Relaxed structures from a DFT study of the aqueous cleavage of the Si-N bond of Si(NH2)3-NHSi(CH3)3 (a cluster model of SiCN) by acid hydrolysis with H3O⁺; 3 further explicit waters

They can include metastable forms and fragments. Learned potentials proposed many of the starting structures.

The reactants' complex (3 C, 25 H, 4 N, 4 O and 2 Si atoms, charge +1, singlet), relaxed in B3LYP-D4 in a continuum of water:
38
pbc="F F F"
C -1.966 -0.206 -2.428
Si -1.433 1.483 -1.825
C -2.868 2.414 -1.077
C -0.684 2.452 -3.236
N -0.254 1.276 -0.531
Si 1.055 0.219 -0.405
N 0.524 -1.506 -0.069
N 1.896 0.581 1.061
N 1.834 0.051 -1.903
O 1.582 -2.381 3.883
O 0.285 -0.043 3.264
O 2.557 -2.834 1.362
O -1.652 -1.285 1.77
H -2.703 -0.116 -3.243
H -2.426 -0.788 -1.612
H -1.107 -0.779 -2.814
H -3.648 2.596 -1.835
H -2.544 3.393 -0.685
H -3.323 1.847 -0.249
H -0.347 3.446 -2.897
H 0.185 1.925 -3.662
H -1.421 2.599 -4.044
H 0.854 0.277 2.508
H -0.499 1.758 0.335
H 1.27 -2.077 0.399
H 2.697 -0.013 1.286
H 2.184 1.555 1.172
H 2.474 -0.72 -2.084
H 2.098 0.877 -2.436
H 2.25 -2.722 2.297
H 1.128 -1.51 3.775
H 2.264 -2.231 4.556
H 0.174 0.711 3.862
H -1.079 -0.825 2.429
H 2.622 -3.792 1.228
H 0.246 -2.002 -0.924
H -0.304 -1.519 0.571
H -1.922 -2.11 2.201

The products' complex (3 C, 25 H, 4 N, 4 O and 2 Si atoms, charge +1, singlet), relaxed in B3LYP-D4 in a continuum of water:
38
pbc="F F F"
C 1.013 -2.66 2.038
Si 0.002 -1.159 2.495
C 0.01 -0.906 4.349
C -1.754 -1.289 1.869
N 0.728 0.206 1.64
Si -0.49 0.056 -2.093
N -1.327 1.304 -0.824
N 0.32 -1.188 -3.374
N -0.192 1.38 -3.182
O 2.147 2.678 -2.257
O 0.676 -0.388 -1.02
O 0.623 3.354 -0.061
O -1.871 -0.878 -2.201
H 2.063 -2.54 2.354
H 1.001 -2.832 0.95
H 0.615 -3.562 2.532
H 1.039 -0.794 4.73
H -0.557 -0.001 4.627
H -0.451 -1.766 4.865
H -2.304 -0.348 2.045
H -2.297 -2.097 2.385
H -1.776 -1.499 0.787
H 0.269 1.106 1.798
H -1.683 0.837 0.015
H -2.127 1.802 -1.228
H -0.186 -1.249 -4.263
H 1.29 -0.943 -3.597
H -0.02 1.184 -4.167
H 1.387 2.158 -2.634
H 0.344 -2.136 -2.986
H 0.659 -0.107 -0.052
H 1.085 3.153 0.767
H 2.837 2.021 -2.077
H 1.724 0.345 1.827
H 1.272 3.142 -0.775
H -0.66 2.03 -0.498
H -2.641 -0.631 -1.67
H -0.77 2.216 -3.114

An intermediate (3 C, 25 H, 4 N, 4 O and 2 Si atoms, charge +1, singlet), relaxed in B3LYP-D4 in a continuum of water:
38
pbc="F F F"
C -0.738 2.813 1.782
Si -1.216 1.062 1.323
C -1.857 0.175 2.838
C -2.513 1.086 -0.022
N 0.182 0.148 0.752
Si 1.159 0.554 -0.648
N 0.86 1.972 -1.56
N -0.061 -0.43 -1.877
N 2.466 1.58 0.449
O 2.095 -2.651 -2.585
O 2.397 -0.508 -0.942
O -0.705 -2.544 0.693
O 0.086 -4.07 -1.42
H -1.608 3.368 2.171
H -0.346 3.362 0.911
H 0.041 2.814 2.564
H -1.07 0.084 3.605
H -2.211 -0.839 2.591
H -2.699 0.732 3.284
H -3.428 1.572 0.355
H -2.18 1.652 -0.907
H -2.782 0.065 -0.341
H 0.349 -4.932 -1.065
H 1.246 2.884 -1.333
H 0.195 2.03 -2.324
H 0.285 -0.448 -2.842
H -1 -0.022 -1.914
H 2.051 2.395 0.911
H 2.873 1.001 1.19
H -0.187 -1.405 -1.595
H 2.904 -3.185 -2.592
H 2.267 -1.283 -1.543
H -1.671 -2.514 0.77
H 0.781 -0.082 1.551
H -0.203 -3.54 -0.634
H -0.419 -1.59 0.686
H 1.404 -3.23 -2.171
H 3.253 1.922 -0.11

An intermediate (3 C, 25 H, 4 N, 4 O and 2 Si atoms, charge +1, singlet), relaxed in B3LYP-D4 in a continuum of water:
38
pbc="F F F"
C -1.788 2.007 -2.721
Si -0.335 1.055 -2.029
C 0.323 -0.123 -3.328
C 1.015 2.22 -1.475
N -0.94 0.174 -0.627
Si 0.009 -0.837 0.44
N -0.406 -2.507 -0.564
N 1.672 -1.109 0.16
N -0.834 -1.48 1.828
O 1.145 -2.455 3.565
O 0.537 0.694 1.472
O 1.91 0.155 3.627
O -1.713 2.132 1.264
H -1.495 2.565 -3.625
H -2.178 2.729 -1.985
H -2.61 1.325 -2.998
H -0.464 -0.821 -3.659
H 0.684 0.425 -4.215
H 1.161 -0.72 -2.932
H 1.376 2.809 -2.334
H 0.648 2.921 -0.71
H 1.874 1.673 -1.055
H -1.844 -0.256 -0.84
H -1.413 -2.665 -0.669
H -0.024 -3.349 -0.118
H 2.045 -1.878 -0.386
H 2.39 -0.447 0.434
H -1.531 -2.208 1.68
H -1.212 -0.8 2.487
H 1.042 0.54 2.336
H 0.403 -2.208 2.944
H 0.71 -2.802 4.358
H 1.688 -0.805 3.75
H -0.188 1.355 1.617
H 1.594 0.6 4.428
H -0.022 -2.479 -1.513
H -1.594 3.031 0.922
H -1.633 1.538 0.472

An intermediate (3 C, 25 H, 4 N, 4 O and 2 Si atoms, charge +1, singlet), relaxed in B3LYP-D4 in a continuum of water:
38
pbc="F F F"
C -1.666 2.704 1.872
Si -0.984 1.765 0.415
C -0.367 2.926 -0.903
C -2.216 0.545 -0.244
N 0.485 0.889 1.095
Si 1.387 -0.682 0.312
N 1.571 0.106 -1.237
N 2.288 -2.295 -0.464
N 2.553 -0.657 1.567
O -0.313 -0.864 -3.094
O -0.866 -3.042 -1.551
O 0.004 -1.579 0.557
O -1.391 -1.452 2.905
H -0.923 3.412 2.274
H -2.558 3.278 1.571
H -1.961 2.016 2.682
H -0.117 2.407 -1.841
H -1.164 3.654 -1.13
H 0.517 3.491 -0.564
H -2.554 -0.154 0.535
H -3.095 1.106 -0.605
H -1.811 -0.035 -1.085
H -0.33 -2.169 -0.165
H 1.523 1.122 -1.262
H 2.377 -0.174 -1.796
H 2.282 -3.074 0.201
H 1.81 -2.635 -1.304
H 3.312 -1.326 1.65
H 2.575 0.031 2.313
H 3.267 -2.14 -0.726
H -1.821 -3.203 -1.527
H 0.338 -0.471 -2.449
H 0.204 -1.046 -3.894
H 1.2 1.607 1.27
H -0.74 -2.311 -2.209
H -0.931 -1.513 2.034
H 0.218 0.576 2.037
H -2.103 -0.811 2.758

An intermediate (3 C, 25 H, 4 N, 4 O and 2 Si atoms, charge +1, singlet), relaxed in B3LYP-D4 in a continuum of water:
38
pbc="F F F"
C -2.785 1.532 -2.787
Si -1.279 1.475 -1.672
C 0.249 1.104 -2.692
C -1.076 3.157 -0.863
N -1.582 0.211 -0.509
Si -0.503 -0.693 0.505
N -1.734 -2.334 0.334
N 0.761 -1.697 -0.119
N -0.825 -0.76 2.246
O 1.479 -1.701 3.418
O 0.683 0.649 0.707
O 2.696 0.097 2.004
O 4.315 -1.056 0.287
H -3.7 1.739 -2.208
H -2.927 0.575 -3.316
H -2.68 2.326 -3.545
H 1.153 1.064 -2.063
H 0.152 0.136 -3.21
H 0.403 1.886 -3.455
H -0.973 3.941 -1.633
H -1.955 3.404 -0.245
H -0.183 3.21 -0.219
H -2.524 -0.167 -0.595
H -2.694 -2.147 0.639
H -1.404 -3.13 0.887
H 0.582 -2.57 -0.605
H 1.622 -1.272 -0.45
H -1.665 -1.244 2.563
H -0.8 0.147 2.712
H 2.342 -0.62 2.637
H 0.577 -1.44 3.042
H 1.426 -1.526 4.37
H 1.818 0.385 1.416
H 0.307 1.483 1.024
H 3.343 -0.354 1.374
H -1.799 -2.657 -0.636
H 3.968 -1.929 0.042
H 5.212 -1.225 0.615

An intermediate (3 C, 25 H, 4 N, 4 O and 2 Si atoms, charge +1, singlet), relaxed in B3LYP-D4 in a continuum of water:
38
pbc="F F F"
C -0.195 3.028 -0.748
Si -1.139 1.523 -0.206
C -1.875 1.714 1.486
C -2.359 0.951 -1.482
N 0.162 0.218 -0.083
Si -0.177 -1.533 0.417
N -1.744 -2.059 0.799
N 0.089 -1 2.302
N -0.508 -1.966 -1.482
O 1.895 -0.433 -2.311
O 1.195 -2.411 0.425
O 2.505 0.575 1.572
O 3.255 -1.147 -0.219
H 0.298 2.856 -1.718
H -0.878 3.886 -0.858
H 0.577 3.297 -0.009
H -2.58 2.561 1.479
H -1.098 1.93 2.238
H -2.43 0.815 1.797
H -1.862 0.737 -2.442
H -3.099 1.75 -1.656
H -2.903 0.052 -1.155
H 0.664 0.182 -0.997
H -2.384 -2.472 0.127
H -2.132 -2.059 1.738
H -0.644 -0.411 2.712
H 0.151 -1.837 2.889
H -0.551 -2.983 -1.599
H 0.268 -1.637 -2.074
H 0.978 -0.494 2.419
H 2.297 0.293 -2.81
H 4.079 -1.653 -0.221
H 2.955 -0.045 0.906
H 0.911 0.575 0.551
H 2.111 -1.937 0.162
H 2.977 1.419 1.527
H 2.56 -0.693 -1.591
H -1.371 -1.589 -1.887
